Relaxed point defects in Ca4CN4 (Pnma)

Each is one defect in a periodic cell, named by the atoms that it adds and removes. Nearby atoms may have rearranged, and its site needn't be the most stable one. Unless it was free, the lattice is the bulk crystal's, which may come from another functional.

N in place of one Ca atom (C12Ca47N49, charge +1), relaxed in r2SCAN:
108
Lattice="0 -10.6664 0 -11.4138 0 0 0 0 -13.8412" pbc="T T T"
Ca -1.484 -9.776 -13.26
N -8.394 -6.26 -13.318
Ca -1.397 -6.22 -13.258
Ca -1.399 -2.676 -13.252
N -8.385 -2.631 -13.31
N -8.538 -9.786 -13.041
C -7.341 -6.24 -12.664
C -7.333 -2.655 -12.654
C -7.401 -9.782 -12.578
Ca -4.371 -8.03 -12.267
Ca -4.317 -4.445 -12.27
Ca -4.374 -0.864 -12.253
N -0.055 -7.997 -12.227
N 0.001 -4.449 -12.225
N -0.058 -0.898 -12.218
N -6.266 -6.21 -12.053
N -6.28 -9.778 -12.03
N -6.267 -2.681 -12.029
Ca -10.136 -6.244 -11.44
Ca -10.138 -2.652 -11.434
Ca -10.247 -9.78 -11.3
N -3.074 -9.778 -11.3
N -3.062 -6.213 -11.32
N -3.061 -2.682 -11.316
Ca -1.652 -7.987 -10.519
Ca -1.62 -4.447 -10.514
Ca -1.652 -0.906 -10.512
Ca -7.328 -8.035 -10.235
Ca -7.312 -4.449 -10.204
Ca -7.327 -0.859 -10.239
N -8.761 -6.237 -9.461
N -8.758 -2.659 -9.459
N -8.755 -9.78 -9.37
Ca -4.425 -9.776 -9.317
Ca -4.423 -6.218 -9.323
Ca -4.426 -2.681 -9.323
N -0.477 -9.776 -8.835
N -0.509 -6.222 -8.724
N -0.507 -2.674 -8.736
N -5.693 -0.899 -8.552
N -5.696 -7.99 -8.549
N -5.702 -4.453 -8.503
Ca -9.999 -4.448 -8.515
Ca -9.975 -7.992 -8.433
Ca -9.979 -0.905 -8.44
C -1.543 -9.778 -8.2
C -1.593 -6.218 -8.122
C -1.588 -2.677 -8.129
N -2.603 -9.78 -7.565
N -2.665 -6.216 -7.508
N -2.658 -2.678 -7.512
Ca -7.052 -2.641 -7.46
Ca -7.032 -9.774 -7.448
Ca -7.058 -6.262 -7.443
Ca -4.287 -7.996 -6.408
Ca -4.311 -4.445 -6.404
Ca -4.275 -0.895 -6.419
N -8.797 -4.443 -6.319
N -8.634 -8.017 -6.221
N -8.622 -0.886 -6.244
C -9.702 -0.903 -5.66
C -9.705 -8.002 -5.619
C -9.813 -4.44 -5.624
N -5.542 -9.777 -5.391
Ca -1.439 -9.777 -5.371
N -5.698 -6.248 -5.278
Ca -1.357 -6.236 -5.335
N -5.679 -2.656 -5.302
Ca -1.356 -2.652 -5.334
N -10.804 -0.927 -5.077
N -10.795 -7.977 -5.012
N -10.833 -4.44 -4.909
Ca -6.97 -4.441 -4.592
Ca -6.786 -8.138 -4.356
N -2.602 -7.995 -4.378
N -2.589 -4.446 -4.374
N -2.595 -0.889 -4.374
Ca -6.787 -0.781 -4.417
Ca -4.054 -9.782 -3.571
Ca -4.045 -6.197 -3.647
Ca -4.05 -2.691 -3.647
Ca -10.253 -9.821 -3.361
Ca -9.775 -6.185 -3.327
Ca -9.771 -2.654 -3.314
N -7.851 -9.871 -2.813
N -8.407 -8.714 -2.488
N -8.262 -4.426 -2.529
N -8.414 -0.407 -2.532
Ca -1.181 -4.446 -2.43
Ca -1.368 -7.955 -2.319
Ca -1.392 -0.942 -2.299
N -5.17 -1.081 -2.056
N -5.192 -7.741 -2.034
N -11.286 -6.255 -1.663
N -11.303 -2.637 -1.653
N -0.174 -9.786 -1.558
N -5.176 -4.37 -1.619
Ca -6.93 -6.082 -1.488
Ca -6.996 -2.633 -1.534
C -4.194 -7.86 -1.315
C -4.188 -1.002 -1.312
C -4.031 -4.411 -1.143
N -3.177 -7.982 -0.614
N -2.915 -4.452 -0.627
N -3.183 -0.919 -0.588
Ca -10.011 -4.443 -0.499
Ca -10.084 -8.114 -0.436
Ca -10.102 -0.791 -0.422

N in place of one Ca atom (C12Ca47N49, charge -1), relaxed in r2SCAN:
108
Lattice="0 -10.6664 0 -11.4138 0 0 0 0 -13.8412" pbc="T T T"
N -8.194 -9.747 -13.443
N -8.194 -6.18 -13.275
Ca -1.393 -6.166 -13.312
Ca -1.386 -2.691 -13.324
N -8.381 -2.648 -13.266
Ca -1.219 -9.774 -13.103
C -7.221 -9.774 -12.7
N -11.044 -7.996 -12.674
C -7.298 -2.681 -12.673
C -7.156 -6.213 -12.606
N -0.136 -1.022 -12.343
Ca -4.268 -8.069 -12.231
N -11.38 -4.531 -12.222
Ca -4.273 -4.463 -12.234
Ca -4.278 -0.918 -12.207
N -6.201 -2.717 -12.098
N -6.222 -9.802 -11.948
N -6.116 -6.243 -11.928
N -0.156 -8.087 -11.552
Ca -9.998 -6.247 -11.491
Ca -10.148 -2.634 -11.487
N -2.961 -6.298 -11.279
N -3.048 -2.731 -11.266
N -3.069 -9.808 -11.19
Ca -1.555 -4.485 -10.506
Ca -1.549 -0.902 -10.526
Ca -7.347 -8.079 -10.253
Ca -7.325 -4.416 -10.267
Ca -7.378 -0.831 -10.264
Ca -1.845 -8.059 -10.115
N -8.737 -6.214 -9.505
N -8.761 -2.662 -9.51
Ca -4.507 -6.211 -9.356
N -8.626 -9.77 -9.254
Ca -4.513 -9.833 -9.292
Ca -4.399 -2.681 -9.275
N -0.521 -2.671 -8.784
Ca -10.043 -8.06 -8.641
Ca -10.004 -0.821 -8.576
N -0.549 -9.837 -8.546
N -5.706 -7.992 -8.527
N -0.537 -6.128 -8.546
Ca -10.008 -4.443 -8.547
N -5.743 -4.445 -8.54
N -5.733 -0.94 -8.518
C -1.58 -2.676 -8.142
C -1.66 -9.834 -8.007
C -1.661 -6.176 -8.037
Ca -7.127 -9.792 -7.459
N -2.767 -9.788 -7.461
N -2.779 -6.26 -7.509
Ca -7.136 -6.239 -7.518
Ca -7.117 -2.66 -7.511
N -2.632 -2.681 -7.492
N -8.795 -7.955 -6.366
Ca -4.359 -8.007 -6.386
Ca -4.351 -4.47 -6.374
Ca -4.344 -0.903 -6.362
N -8.792 -4.444 -6.347
N -8.755 -0.931 -6.335
C -9.851 -7.979 -5.729
C -9.844 -4.453 -5.7
C -9.825 -0.933 -5.723
N -5.701 -9.789 -5.264
Ca -1.388 -9.794 -5.29
Ca -1.408 -6.257 -5.336
N -5.712 -6.223 -5.298
N -5.688 -2.69 -5.312
Ca -1.399 -2.676 -5.303
N -10.911 -8.006 -5.084
N -10.901 -4.464 -5.052
N -10.903 -0.925 -5.109
Ca -7.026 -7.998 -4.618
Ca -7.019 -4.445 -4.573
Ca -6.993 -0.925 -4.568
N -2.655 -4.47 -4.373
N -2.641 -8.012 -4.339
N -2.646 -0.905 -4.342
Ca -4.08 -9.787 -3.585
Ca -4.09 -6.247 -3.606
Ca -4.095 -2.687 -3.596
Ca -9.783 -9.833 -3.393
Ca -9.791 -6.219 -3.349
Ca -9.805 -2.661 -3.304
N -8.305 -7.992 -2.634
N -8.347 -4.457 -2.565
N -8.331 -0.908 -2.607
Ca -1.252 -4.483 -2.416
Ca -1.239 -8.045 -2.346
Ca -1.277 -0.902 -2.326
N -5.18 -0.906 -1.856
N -5.157 -4.441 -1.806
N -11.324 -9.813 -1.688
Ca -7.028 -9.805 -1.711
N -5.097 -7.994 -1.745
Ca -7.051 -6.215 -1.653
N -11.362 -6.247 -1.586
N -11.408 -2.717 -1.633
Ca -7.111 -2.663 -1.606
C -4.08 -4.49 -1.199
C -4.121 -0.921 -1.21
C -4.015 -8.01 -1.141
Ca -9.817 -8.073 -0.728
N -3.011 -4.536 -0.58
N -3.071 -0.938 -0.563
N -2.949 -8.028 -0.515
Ca -10.011 -4.452 -0.548
Ca -10.027 -0.827 -0.453

N in place of one Ca atom (C12Ca47N49, charge -3), relaxed in r2SCAN:
108
Lattice="0 -10.6664 0 -11.4138 0 0 0 0 -13.8412" pbc="T T T"
N -8.499 -9.78 -13.463
Ca -1.412 -6.255 -13.269
Ca -1.415 -2.638 -13.269
N -8.451 -6.268 -13.188
N -8.45 -2.625 -13.189
Ca -1.534 -9.778 -13.115
C -7.428 -9.779 -12.848
C -7.362 -6.236 -12.614
C -7.361 -2.655 -12.613
N -6.379 -9.778 -12.183
Ca -4.37 -8.016 -12.219
Ca -4.331 -4.445 -12.236
N -0.056 -4.443 -12.204
Ca -4.371 -0.876 -12.218
N -0.052 -7.955 -12.068
N -6.254 -6.205 -12.051
N -0.052 -0.939 -12.07
N -6.254 -2.684 -12.05
Ca -10.156 -9.78 -11.49
Ca -10.177 -6.196 -11.392
Ca -10.174 -2.695 -11.391
N -3.085 -6.218 -11.273
N -3.085 -2.672 -11.273
N -3.148 -9.78 -11.187
Ca -1.631 -4.446 -10.526
Ca -1.649 -7.988 -10.448
Ca -1.648 -0.903 -10.446
Ca -7.317 -8.014 -10.257
Ca -7.317 -0.877 -10.257
Ca -7.299 -4.445 -10.238
N -8.751 -9.778 -9.512
N -8.731 -6.208 -9.449
N -8.731 -2.683 -9.448
Ca -4.395 -6.226 -9.284
Ca -4.395 -2.665 -9.285
Ca -4.367 -9.778 -9.208
N -0.489 -9.78 -8.758
N -0.478 -6.179 -8.82
N -0.477 -2.71 -8.819
N -5.693 -8.002 -8.582
N -5.681 -4.444 -8.571
N -5.692 -0.891 -8.582
Ca -9.994 -8.01 -8.519
Ca -9.958 -4.446 -8.455
Ca -9.992 -0.88 -8.521
C -1.534 -6.206 -8.173
C -1.533 -2.684 -8.173
C -1.535 -9.779 -8.095
Ca -7.03 -9.779 -7.461
Ca -7.018 -6.227 -7.454
N -2.59 -6.238 -7.533
Ca -7.019 -2.664 -7.456
N -2.59 -2.651 -7.534
N -2.579 -9.779 -7.438
N -8.557 -8.023 -6.416
Ca -4.27 -4.446 -6.366
N -8.557 -0.868 -6.416
Ca -4.206 -8.016 -6.338
N -8.633 -4.444 -6.291
Ca -4.208 -0.876 -6.338
C -9.693 -7.927 -5.93
C -9.692 -0.965 -5.929
C -9.727 -4.445 -5.713
N -10.866 -7.818 -5.58
N -10.865 -1.076 -5.577
N -5.548 -9.778 -5.367
N -5.589 -6.193 -5.374
N -5.59 -2.698 -5.377
Ca -1.327 -6.228 -5.331
Ca -1.328 -2.668 -5.332
Ca -1.151 -9.775 -5.208
N -10.834 -4.446 -5.163
Ca -6.882 -7.976 -4.582
Ca -6.883 -0.914 -4.582
Ca -6.906 -4.445 -4.41
N -2.581 -4.448 -4.376
N -2.548 -8.013 -4.343
N -2.544 -0.877 -4.345
Ca -4.077 -9.778 -3.553
Ca -4.025 -6.227 -3.632
Ca -4.026 -2.667 -3.634
Ca -9.796 -6.23 -3.32
Ca -9.797 -2.661 -3.32
N -8.177 -7.647 -2.787
N -8.176 -1.247 -2.788
N -8.414 -4.445 -2.45
Ca -8.583 -9.778 -2.307
Ca -1.212 -8.099 -2.324
Ca -1.307 -4.447 -2.345
Ca -1.212 -0.793 -2.321
N -10.889 -9.78 -2.188
N -5.178 -4.444 -1.997
N -4.985 -7.749 -1.904
N -4.984 -1.141 -1.904
Ca -7.07 -6.227 -1.552
N -0.049 -6.231 -1.561
Ca -7.069 -2.664 -1.552
N -0.05 -2.661 -1.559
C -4.163 -4.445 -1.291
C -4.004 -7.872 -1.172
C -4.003 -1.019 -1.172
N -0.276 -9.78 -0.992
Ca -10.039 -4.447 -0.562
N -3.141 -4.446 -0.591
Ca -10.187 -7.992 -0.487
Ca -10.185 -0.899 -0.487
N -3.016 -8.01 -0.432
N -3.016 -0.882 -0.431

N in place of one Ca atom (C12Ca47N49, charge +2, atomic moments summing to 0.4 μB), loosely relaxed in r2SCAN:
108
Lattice="0 -10.6664 0 -11.4138 0 0 0 0 -13.8412" pbc="T T T"
N -8.12 -9.778 -13.394
Ca -1.496 -6.099 -13.411
Ca -1.495 -2.789 -13.414
N -8.354 -6.258 -13.23
N -8.358 -2.629 -13.23
Ca -0.939 -9.785 -12.94
C -7.139 -9.778 -12.658
C -7.266 -6.235 -12.641
C -7.27 -2.652 -12.643
Ca -4.206 -8.025 -12.32
Ca -4.313 -4.444 -12.257
Ca -4.208 -0.867 -12.318
N -0.015 -4.445 -12.215
N -6.181 -6.222 -12.043
N -6.182 -2.666 -12.048
N -6.148 -9.778 -11.892
Ca -10.136 -6.3 -11.438
Ca -10.141 -2.585 -11.436
N -2.903 -9.779 -11.308
N -2.976 -6.256 -11.327
N -2.979 -2.635 -11.327
N -10.862 -8.604 -11.052
N -10.866 -0.275 -11.046
N -10.278 -9.774 -10.708
Ca -1.603 -4.444 -10.513
Ca -7.428 -7.972 -10.397
Ca -7.43 -0.916 -10.397
Ca -1.674 -8.041 -10.297
Ca -7.369 -4.442 -10.304
Ca -1.673 -0.852 -10.3
N -9.13 -9.774 -9.952
Ca -4.615 -9.779 -9.471
N -8.814 -6.202 -9.534
N -8.814 -2.683 -9.536
Ca -4.518 -6.241 -9.382
Ca -4.515 -2.645 -9.383
N -0.557 -6.179 -8.705
N -0.557 -2.709 -8.707
N -5.884 -8.018 -8.642
Ca -10.16 -7.942 -8.645
N -5.749 -4.444 -8.617
Ca -10.16 -0.944 -8.646
N -5.887 -0.871 -8.641
Ca -10.044 -4.44 -8.54
N -0.565 -9.776 -8.311
C -1.661 -6.209 -8.138
C -1.66 -2.679 -8.139
C -1.753 -9.777 -7.98
N -2.929 -9.777 -7.6
N -2.753 -6.257 -7.571
N -2.752 -2.63 -7.57
Ca -7.158 -6.238 -7.543
Ca -7.161 -2.651 -7.545
Ca -7.069 -9.776 -7.402
N -8.795 -8.053 -6.47
N -8.795 -0.834 -6.47
Ca -4.36 -7.997 -6.426
Ca -4.366 -4.445 -6.431
Ca -4.36 -0.89 -6.429
N -8.834 -4.443 -6.347
C -9.82 -8.026 -5.777
C -9.82 -0.862 -5.777
C -9.871 -4.445 -5.675
N -5.74 -9.778 -5.369
Ca -1.378 -9.775 -5.391
N -5.724 -6.223 -5.375
Ca -1.404 -6.248 -5.369
N -5.724 -2.665 -5.377
Ca -1.404 -2.643 -5.367
N -10.845 -7.996 -5.081
N -10.846 -0.894 -5.082
N -10.912 -4.446 -4.997
Ca -7.017 -7.979 -4.593
Ca -7.006 -4.444 -4.592
Ca -7.017 -0.909 -4.595
N -2.613 -8.011 -4.382
N -2.646 -4.447 -4.422
N -2.614 -0.876 -4.383
Ca -4.084 -9.775 -3.666
Ca -4.089 -6.229 -3.67
Ca -4.086 -2.663 -3.67
Ca -9.803 -9.778 -3.337
Ca -9.808 -6.215 -3.321
Ca -9.808 -2.675 -3.322
N -8.371 -7.997 -2.584
N -8.351 -4.445 -2.566
N -8.369 -0.893 -2.583
Ca -1.21 -4.445 -2.501
Ca -1.253 -8.039 -2.313
Ca -1.252 -0.852 -2.312
N -5.181 -8.005 -1.923
N -5.183 -0.885 -1.924
N -5.164 -4.445 -1.85
Ca -7.007 -9.776 -1.716
Ca -7.067 -6.209 -1.64
N -11.392 -2.652 -1.551
Ca -7.07 -2.682 -1.64
N -11.392 -6.242 -1.545
N -11.305 -9.776 -1.396
C -4.119 -7.931 -1.287
C -4.121 -0.959 -1.288
C -4.088 -4.445 -1.246
Ca -9.793 -8.029 -0.647
N -3.066 -7.846 -0.646
N -3.017 -4.445 -0.627
N -3.069 -1.043 -0.647
Ca -9.8 -0.862 -0.647
Ca -10.016 -4.445 -0.523

N in place of one Ca atom (C12Ca47N49, charge -2, atomic moments summing to 0.6 μB), relaxed in r2SCAN:
108
Lattice="0 -10.6664 0 -11.4138 0 0 0 0 -13.8412" pbc="T T T"
N -8.147 -9.778 -13.467
N -8.232 -6.171 -13.332
N -8.372 -2.652 -13.277
Ca -1.387 -2.702 -13.298
Ca -1.337 -6.266 -13.217
Ca -1.149 -9.723 -13.05
C -7.191 -9.789 -12.703
N -11.023 -7.963 -12.728
C -7.201 -6.209 -12.655
C -7.296 -2.675 -12.669
N -0.127 -1.034 -12.342
Ca -4.267 -8.047 -12.192
N -11.381 -4.509 -12.225
Ca -4.277 -4.471 -12.213
Ca -4.261 -0.911 -12.198
N -6.209 -2.701 -12.076
N -6.165 -6.243 -11.972
N -6.212 -9.8 -11.924
N -0.235 -7.994 -11.578
Ca -10.017 -6.27 -11.507
Ca -10.136 -2.632 -11.496
N -3.059 -9.81 -11.175
N -3.046 -6.241 -11.217
N -3.043 -2.712 -11.247
Ca -1.562 -4.48 -10.508
Ca -1.532 -0.892 -10.528
Ca -7.34 -8.079 -10.257
Ca -7.314 -4.429 -10.266
Ca -7.362 -0.84 -10.264
Ca -1.813 -8.012 -10.136
N -8.734 -6.219 -9.507
N -8.753 -2.671 -9.509
Ca -4.483 -9.825 -9.279
Ca -4.484 -6.21 -9.306
Ca -4.396 -2.683 -9.276
N -8.61 -9.788 -9.248
N -0.515 -2.664 -8.771
Ca -10.057 -8.083 -8.714
Ca -10.003 -4.452 -8.559
Ca -9.997 -0.833 -8.587
N -0.543 -9.845 -8.509
N -5.714 -8 -8.508
N -0.545 -6.11 -8.539
N -5.737 -4.44 -8.528
N -5.718 -0.939 -8.512
C -1.575 -2.674 -8.131
C -1.658 -9.833 -7.981
C -1.658 -6.17 -8.01
Ca -7.118 -9.796 -7.458
N -2.763 -6.261 -7.457
Ca -7.144 -6.241 -7.528
Ca -7.109 -2.664 -7.52
N -2.629 -2.685 -7.482
N -2.764 -9.79 -7.43
N -8.785 -7.961 -6.393
Ca -4.346 -8.014 -6.368
N -8.765 -4.451 -6.365
Ca -4.34 -4.468 -6.355
Ca -4.336 -0.902 -6.355
N -8.744 -0.937 -6.339
C -9.846 -7.987 -5.766
C -9.827 -4.443 -5.734
C -9.819 -0.935 -5.734
N -5.69 -9.794 -5.261
Ca -1.388 -9.797 -5.273
Ca -1.4 -6.251 -5.298
N -5.699 -6.224 -5.288
N -5.68 -2.688 -5.309
Ca -1.401 -2.679 -5.293
N -10.912 -8.013 -5.132
N -10.895 -4.441 -5.107
N -10.901 -0.924 -5.129
Ca -7.025 -8.004 -4.632
Ca -7.014 -4.444 -4.581
Ca -6.988 -0.923 -4.562
N -2.659 -4.467 -4.355
N -2.64 -8.015 -4.321
N -2.648 -0.908 -4.327
Ca -4.085 -9.788 -3.583
Ca -4.092 -6.249 -3.593
Ca -4.097 -2.691 -3.593
Ca -9.786 -9.825 -3.398
Ca -9.79 -6.217 -3.387
Ca -9.82 -2.657 -3.307
N -8.299 -7.993 -2.665
N -8.347 -4.446 -2.591
N -8.346 -0.912 -2.619
Ca -1.288 -4.48 -2.371
Ca -1.246 -8.035 -2.317
Ca -1.294 -0.897 -2.294
N -5.21 -0.903 -1.894
N -5.162 -4.437 -1.805
N -11.326 -9.816 -1.712
Ca -7.038 -9.794 -1.737
N -5.093 -8.001 -1.746
N -11.353 -6.223 -1.695
Ca -7.059 -6.219 -1.676
Ca -7.124 -2.663 -1.614
N 0 -2.708 -1.634
C -4.091 -4.502 -1.184
C -4.161 -0.958 -1.232
C -4.02 -8.021 -1.125
Ca -9.833 -8.046 -0.718
N -3.029 -4.569 -0.558
Ca -10.035 -4.475 -0.56
N -3.118 -1.019 -0.58
N -2.96 -8.043 -0.489
Ca -10.035 -0.811 -0.447

N in place of one C atom (C11Ca48N49, charge +1), relaxed in r2SCAN:
108
Lattice="0 -10.6664 0 -11.4138 0 0 0 0 -13.8412" pbc="T T T"
N -8.399 -9.776 -13.264
Ca -1.386 -9.778 -13.316
Ca -1.373 -6.21 -13.3
Ca -1.373 -2.68 -13.3
N -8.367 -6.268 -13.241
N -8.367 -2.619 -13.241
N -7.352 -9.778 -12.707
C -7.301 -6.264 -12.617
C -7.301 -2.625 -12.616
Ca -4.267 -7.949 -12.25
N -6.299 -9.78 -12.154
N -0.015 -8.001 -12.231
N -11.41 -4.445 -12.224
Ca -4.306 -4.445 -12.236
Ca -4.267 -0.942 -12.249
N -0.015 -0.889 -12.23
N -6.225 -6.264 -11.999
N -6.224 -2.628 -11.998
Ca -10.13 -6.225 -11.446
Ca -10.13 -2.665 -11.446
Ca -10.239 -9.778 -11.346
N -3.105 -9.779 -11.291
N -3.036 -6.214 -11.291
N -3.036 -2.675 -11.291
Ca -1.619 -7.989 -10.526
Ca -1.598 -4.444 -10.516
Ca -1.619 -0.901 -10.525
Ca -7.314 -7.96 -10.189
Ca -7.315 -4.444 -10.227
Ca -7.314 -0.93 -10.19
N -8.718 -9.778 -9.502
N -8.749 -6.22 -9.46
N -8.749 -2.669 -9.461
Ca -4.411 -6.22 -9.299
Ca -4.411 -2.67 -9.3
Ca -4.372 -9.778 -9.249
N -0.476 -9.778 -8.859
N -0.516 -6.232 -8.759
N -0.516 -2.656 -8.759
Ca -10 -7.988 -8.5
N -5.695 -8.004 -8.524
Ca -10.012 -4.444 -8.499
N -5.709 -4.445 -8.538
Ca -9.999 -0.902 -8.5
N -5.696 -0.887 -8.525
C -1.525 -9.778 -8.192
C -1.59 -6.226 -8.138
C -1.59 -2.662 -8.138
Ca -7.069 -9.778 -7.464
N -2.569 -9.778 -7.533
N -2.655 -6.22 -7.513
Ca -7.071 -2.68 -7.45
N -2.655 -2.669 -7.513
Ca -7.071 -6.209 -7.45
Ca -4.317 -4.444 -6.357
N -8.752 -8 -6.331
Ca -4.321 -7.991 -6.348
N -8.739 -4.445 -6.316
N -8.752 -0.889 -6.33
Ca -4.322 -0.898 -6.349
C -9.818 -8.002 -5.705
C -9.81 -4.445 -5.699
C -9.818 -0.887 -5.704
N -5.709 -9.777 -5.286
Ca -1.398 -9.777 -5.32
N -5.703 -6.22 -5.3
Ca -1.402 -6.22 -5.323
N -5.703 -2.669 -5.299
Ca -1.402 -2.67 -5.324
N -10.894 -8.003 -5.089
N -10.89 -4.445 -5.09
N -10.894 -0.886 -5.089
Ca -7.007 -7.991 -4.543
Ca -6.986 -4.445 -4.513
Ca -7.007 -0.897 -4.543
N -2.668 -8 -4.372
N -2.664 -4.445 -4.365
N -2.668 -0.889 -4.372
Ca -4.094 -9.778 -3.601
Ca -4.1 -6.22 -3.594
Ca -4.099 -2.67 -3.594
Ca -9.824 -9.777 -3.321
Ca -9.809 -6.216 -3.33
Ca -9.809 -2.674 -3.331
N -8.377 -8.005 -2.545
N -8.378 -4.445 -2.54
N -8.378 -0.884 -2.545
Ca -1.299 -7.996 -2.4
Ca -1.292 -4.445 -2.393
Ca -1.3 -0.892 -2.4
N -5.192 -8.008 -1.804
N -5.194 -4.444 -1.822
N -5.192 -0.881 -1.804
Ca -7.081 -9.777 -1.704
N -0.009 -9.777 -1.617
N -11.411 -6.222 -1.628
Ca -7.115 -6.224 -1.595
N -11.411 -2.668 -1.628
Ca -7.115 -2.665 -1.595
C -4.108 -8 -1.203
C -4.116 -4.444 -1.209
C -4.108 -0.889 -1.203
Ca -10.094 -7.97 -0.571
N -3.035 -7.99 -0.59
Ca -10.044 -4.445 -0.555
N -3.049 -4.445 -0.586
Ca -10.094 -0.918 -0.57
N -3.035 -0.899 -0.59

Ca in place of one N atom (C12Ca49N47, charge +1, atomic moments summing to 0.8 μB), relaxed in r2SCAN:
108
Lattice="0 -10.6664 0 -11.4138 0 0 0 0 -13.8412" pbc="T T T"
Ca -1.326 -9.778 -13.419
Ca -1.354 -6.208 -13.362
Ca -1.354 -2.682 -13.362
N -8.459 -9.778 -13.22
N -8.39 -6.22 -13.172
N -8.391 -2.668 -13.172
C -7.309 -6.176 -12.579
C -7.31 -2.714 -12.58
C -7.461 -9.777 -12.432
Ca -4.292 -7.826 -12.424
Ca -4.293 -1.063 -12.423
Ca -4.318 -4.445 -12.327
N -0.08 -8.015 -12.234
N -0.046 -4.445 -12.243
N -0.08 -0.875 -12.235
N -6.228 -6.136 -11.969
N -6.228 -2.756 -11.972
Ca -10.179 -9.778 -11.421
Ca -10.236 -6.21 -11.431
N -3.06 -6.202 -11.367
Ca -10.237 -2.68 -11.431
N -3.06 -2.688 -11.367
N -3.429 -9.777 -11.203
Ca -5.803 -9.776 -10.699
Ca -1.691 -7.997 -10.586
Ca -1.655 -4.445 -10.557
Ca -1.691 -0.891 -10.586
Ca -7.607 -7.828 -10.295
Ca -7.607 -1.06 -10.296
Ca -7.406 -4.445 -10.211
N -8.789 -9.777 -9.395
N -8.882 -6.186 -9.41
Ca -4.524 -6.239 -9.434
N -8.882 -2.703 -9.409
Ca -4.524 -2.651 -9.434
N -0.511 -9.778 -8.955
Ca -4.08 -9.778 -8.876
N -5.746 -8.12 -8.813
N -0.599 -6.253 -8.773
N -0.6 -2.637 -8.775
N -5.746 -0.769 -8.815
N -5.776 -4.445 -8.543
Ca -10.089 -8.002 -8.43
Ca -10.114 -4.445 -8.43
Ca -10.088 -0.888 -8.431
C -1.689 -6.259 -8.18
C -1.688 -2.63 -8.181
C -1.425 -9.777 -8.123
N -2.765 -6.265 -7.575
N -2.764 -2.622 -7.575
Ca -7.092 -9.778 -7.544
Ca -7.102 -6.227 -7.441
Ca -7.101 -2.662 -7.441
N -2.357 -9.776 -7.313
Ca -4.335 -4.444 -6.429
N -8.686 -7.994 -6.306
Ca -4.26 -7.947 -6.273
N -8.695 -4.445 -6.301
N -8.685 -0.895 -6.306
Ca -4.26 -0.942 -6.271
C -9.755 -7.994 -5.686
C -9.772 -4.445 -5.695
C -9.754 -0.894 -5.686
N -5.608 -9.777 -5.39
Ca -1.376 -6.221 -5.381
Ca -1.375 -2.668 -5.381
N -5.682 -6.235 -5.337
N -5.681 -2.654 -5.337
Ca -1.298 -9.778 -5.188
N -10.842 -7.994 -5.088
N -10.868 -4.445 -5.115
N -10.842 -0.895 -5.09
Ca -6.927 -8.025 -4.49
Ca -6.943 -4.444 -4.498
Ca -6.927 -0.864 -4.489
N -2.627 -7.978 -4.372
N -2.626 -4.444 -4.431
N -2.627 -0.912 -4.371
Ca -4.063 -9.778 -3.598
Ca -4.062 -6.197 -3.613
Ca -4.063 -2.692 -3.612
Ca -9.708 -9.778 -3.27
Ca -9.744 -6.227 -3.301
Ca -9.745 -2.662 -3.301
N -8.312 -7.996 -2.502
N -8.321 -4.445 -2.519
N -8.312 -0.893 -2.502
Ca -1.216 -7.971 -2.413
Ca -1.219 -4.444 -2.446
Ca -1.217 -0.918 -2.414
N -5.126 -7.975 -1.901
N -5.16 -4.444 -1.87
N -5.127 -0.912 -1.902
N -11.389 -9.778 -1.637
N -11.361 -6.209 -1.62
N -11.362 -2.68 -1.619
Ca -7.079 -6.23 -1.547
Ca -7.08 -2.658 -1.547
Ca -7.048 -9.778 -1.378
C -4.048 -7.99 -1.292
C -4.076 -4.445 -1.266
C -4.05 -0.899 -1.292
N -2.984 -7.993 -0.66
N -3.005 -4.445 -0.652
N -2.985 -0.897 -0.661
Ca -9.985 -8.015 -0.523
Ca -10.01 -4.444 -0.545
Ca -9.984 -0.874 -0.523
